Relaxed surfaces of CuInO2 (R-3m)

Miller indices refer to the conventional cell with roughly a = 3.3 Å, c = 17.4 Å. A slab's termination, or an adsorbate's site, needn't be the most stable one. Unless it was free, the lattice is the bulk crystal's, which may come from another functional.

A (01-12) slab (4 Cu, 4 In and 8 O atoms), relaxed in r2SCAN:
16
Lattice="3.3072 0 0 0 6.0799 0 0 0 23.6462" pbc="T T F"
O 0 2.599 7.213
In 1.654 1.478 7.828
Cu 0 4.332 7.781
O 0 0.034 8.233
O 1.654 1.621 9.972
In 0 0.284 10.438
Cu 1.654 3.346 10.577
O 1.654 5.106 11.054
O 0 0.757 12.593
Cu 0 2.517 13.069
In 1.654 5.579 13.209
O 0 4.242 13.674
O 1.654 5.83 15.413
In 0 4.385 15.818
Cu 1.654 1.531 15.865
O 1.654 3.264 16.433

A (01-12) slab with OH added as an adsorbate (8 Cu, 1 H, 8 In and 17 O atoms, net moment 1 μB), relaxed in r2SCAN with the first 16 atoms held:
34
Lattice="-6.6143 0 0 -3.3072 -6.0799 0 0 0 23.6462" pbc="T T F"
O -6.614 -3.481 5.963
O -3.307 -3.481 5.963
Cu -6.614 -1.748 6.531
Cu -3.307 -1.748 6.531
In -8.268 -4.602 6.578
In -4.961 -4.602 6.578
O -6.614 -6.046 6.983
O -3.307 -6.046 6.983
O -8.268 -4.459 8.722
O -4.961 -4.459 8.722
In -6.614 -5.795 9.188
In -3.307 -5.795 9.188
Cu -4.961 -2.734 9.327
Cu -1.654 -2.734 9.327
O -4.961 -0.973 9.804
O -1.654 -0.973 9.804
O -6.605 -5.292 11.339
O -3.314 -5.332 11.33
Cu -3.332 -3.573 11.778
Cu -6.586 -3.54 11.905
In -4.962 -0.507 11.947
In -1.655 -0.517 11.965
O -3.31 -1.864 12.385
O -6.618 -1.813 12.541
O -4.829 -0.156 14.053
O -1.747 -0.193 14.132
In -3.33 -1.69 14.531
Cu -5.088 -4.481 14.562
In -6.625 -1.444 14.761
Cu -8.43 -4.639 14.993
O -5.019 -2.76 15.149
O -1.673 -2.8 15.184
O -9.447 -5.862 16.146
H -3.525 -5.441 16.666

A (01-12) slab with OH added as an adsorbate (8 Cu, 1 H, 8 In and 17 O atoms, net moment 1 μB), relaxed in r2SCAN with the first 16 atoms held:
34
Lattice="-6.6143 0 0 -3.3072 -6.0799 0 0 0 23.6462" pbc="T T F"
O -6.614 -3.481 5.963
O -3.307 -3.481 5.963
Cu -6.614 -1.748 6.531
Cu -3.307 -1.748 6.531
In -8.268 -4.602 6.578
In -4.961 -4.602 6.578
O -6.614 -6.046 6.983
O -3.307 -6.046 6.983
O -8.268 -4.459 8.722
O -4.961 -4.459 8.722
In -6.614 -5.795 9.188
In -3.307 -5.795 9.188
Cu -4.961 -2.734 9.327
Cu -1.654 -2.734 9.327
O -4.961 -0.973 9.804
O -1.654 -0.973 9.804
O -6.615 -5.345 11.338
O -3.308 -5.295 11.345
Cu -6.616 -3.591 11.786
Cu -3.307 -3.549 11.931
In -4.97 -0.521 11.956
In -1.646 -0.523 11.954
O -6.615 -1.885 12.389
O -3.309 -1.81 12.541
O -5.108 -0.183 14.092
O -1.506 -0.182 14.087
In -6.616 -1.725 14.541
In -3.309 -1.37 14.733
Cu -8.35 -4.525 14.774
Cu -4.892 -4.53 14.782
O -4.901 -2.726 15.217
O -1.719 -2.723 15.219
O -6.602 -5.335 15.757
H -6.601 -5.146 16.703

A (01-12) slab with OH added as an adsorbate (8 Cu, 1 H, 8 In and 17 O atoms, net moment 1 μB), relaxed in r2SCAN with the first 16 atoms held:
34
Lattice="-6.6143 0 0 -3.3072 -6.0799 0 0 0 23.6462" pbc="T T F"
O -6.614 -3.481 5.963
O -3.307 -3.481 5.963
Cu -6.614 -1.748 6.531
Cu -3.307 -1.748 6.531
In -8.268 -4.602 6.578
In -4.961 -4.602 6.578
O -6.614 -6.046 6.983
O -3.307 -6.046 6.983
O -8.268 -4.459 8.722
O -4.961 -4.459 8.722
In -6.614 -5.795 9.188
In -3.307 -5.795 9.188
Cu -4.961 -2.734 9.327
Cu -1.654 -2.734 9.327
O -4.961 -0.973 9.804
O -1.654 -0.973 9.804
O -6.641 -5.308 11.33
O -3.281 -5.309 11.33
In -1.653 -0.526 11.943
Cu -6.657 -3.587 11.97
Cu -3.264 -3.587 11.968
In -4.96 -0.575 11.969
O -6.615 -1.833 12.494
O -3.305 -1.834 12.49
O -4.965 -6.017 13.949
O -4.961 -0.16 14.125
Cu -8.272 -4.446 14.209
Cu -4.956 -4.265 14.496
O -1.652 -2.782 14.711
In -6.689 -1.409 14.769
In -3.224 -1.406 14.763
O -4.954 -2.585 15.224
O -1.631 -0.774 16.321
H -1.628 -1.331 17.108

A (01-12) slab (8 Cu, 8 In and 16 O atoms), relaxed in r2SCAN with the first 16 atoms held:
32
Lattice="-6.6143 0 0 -3.3072 -6.0799 0 0 0 23.6462" pbc="T T F"
O -6.614 -3.481 5.963
O -3.307 -3.481 5.963
Cu -6.614 -1.748 6.531
Cu -3.307 -1.748 6.531
In -8.268 -4.602 6.578
In -4.961 -4.602 6.578
O -6.614 -6.046 6.983
O -3.307 -6.046 6.983
O -8.268 -4.459 8.722
O -4.961 -4.459 8.722
In -6.614 -5.795 9.188
In -3.307 -5.795 9.188
Cu -4.961 -2.734 9.327
Cu -1.654 -2.734 9.327
O -4.961 -0.973 9.804
O -1.654 -0.973 9.804
O -6.614 -5.317 11.343
O -3.304 -5.317 11.342
Cu -6.622 -3.555 11.814
Cu -3.296 -3.555 11.807
In -4.96 -0.496 11.96
In -1.653 -0.487 11.965
O -6.619 -1.831 12.421
O -3.305 -1.832 12.418
O -4.96 -0.256 14.16
O -1.655 -0.25 14.177
Cu -8.265 -4.556 14.612
Cu -4.965 -4.551 14.632
In -6.617 -1.696 14.569
In -3.308 -1.698 14.565
O -4.962 -2.816 15.19
O -1.657 -2.823 15.176

A (01-12) slab (8 Cu, 8 In and 16 O atoms), relaxed in HSE06+D4 with the first 16 atoms held:
32
Lattice="-6.6143 0 0 -3.3072 -6.0799 0 0 0 23.6462" pbc="T T F"
O -6.614 -3.481 5.963
O -3.307 -3.481 5.963
Cu -6.614 -1.748 6.531
Cu -3.307 -1.748 6.531
In -8.268 -4.602 6.578
In -4.961 -4.602 6.578
O -6.614 -6.046 6.983
O -3.307 -6.046 6.983
O -8.268 -4.459 8.722
O -4.961 -4.459 8.722
In -6.614 -5.795 9.188
In -3.307 -5.795 9.188
Cu -4.961 -2.734 9.327
Cu -1.654 -2.734 9.327
O -4.961 -0.973 9.804
O -1.654 -0.973 9.804
O -6.614 -5.334 11.33
O -3.307 -5.334 11.33
Cu -6.614 -3.574 11.811
Cu -3.307 -3.574 11.811
In -4.961 -0.506 11.933
In -1.654 -0.506 11.933
O -6.614 -1.838 12.385
O -3.307 -1.838 12.385
O -4.961 -0.253 14.115
O -1.654 -0.253 14.115
In -6.614 -1.689 14.512
In -3.307 -1.689 14.512
Cu -8.268 -4.551 14.584
Cu -4.961 -4.551 14.584
O -4.961 -2.798 15.111
O -1.654 -2.798 15.111

A (01-12) slab with OH added as an adsorbate (8 Cu, 1 H, 8 In and 17 O atoms, net moment 1 μB), relaxed in HSE06+D4 with the first 16 atoms held:
34
Lattice="-6.6143 0 0 -3.3072 -6.0799 0 0 0 23.6462" pbc="T T F"
O -6.614 -3.481 5.963
O -3.307 -3.481 5.963
Cu -6.614 -1.748 6.531
Cu -3.307 -1.748 6.531
In -8.268 -4.602 6.578
In -4.961 -4.602 6.578
O -6.614 -6.046 6.983
O -3.307 -6.046 6.983
O -8.268 -4.459 8.722
O -4.961 -4.459 8.722
In -6.614 -5.795 9.188
In -3.307 -5.795 9.188
Cu -4.961 -2.734 9.327
Cu -1.654 -2.734 9.327
O -4.961 -0.973 9.804
O -1.654 -0.973 9.804
O -6.624 -5.348 11.326
O -3.296 -5.311 11.331
Cu -6.635 -3.587 11.771
Cu -3.288 -3.553 11.878
In -4.962 -0.529 11.936
In -1.656 -0.507 11.92
O -6.622 -1.863 12.348
O -3.309 -1.817 12.502
O -1.529 -0.164 14.023
O -5.045 -0.251 14.114
Cu -8.372 -4.529 14.537
In -6.64 -1.709 14.464
In -3.323 -1.525 14.683
Cu -5.214 -4.717 15.029
O -4.998 -2.881 15.084
O -1.694 -2.783 15.077
O -6.154 -5.981 16.131
H -6.852 -5.603 16.669
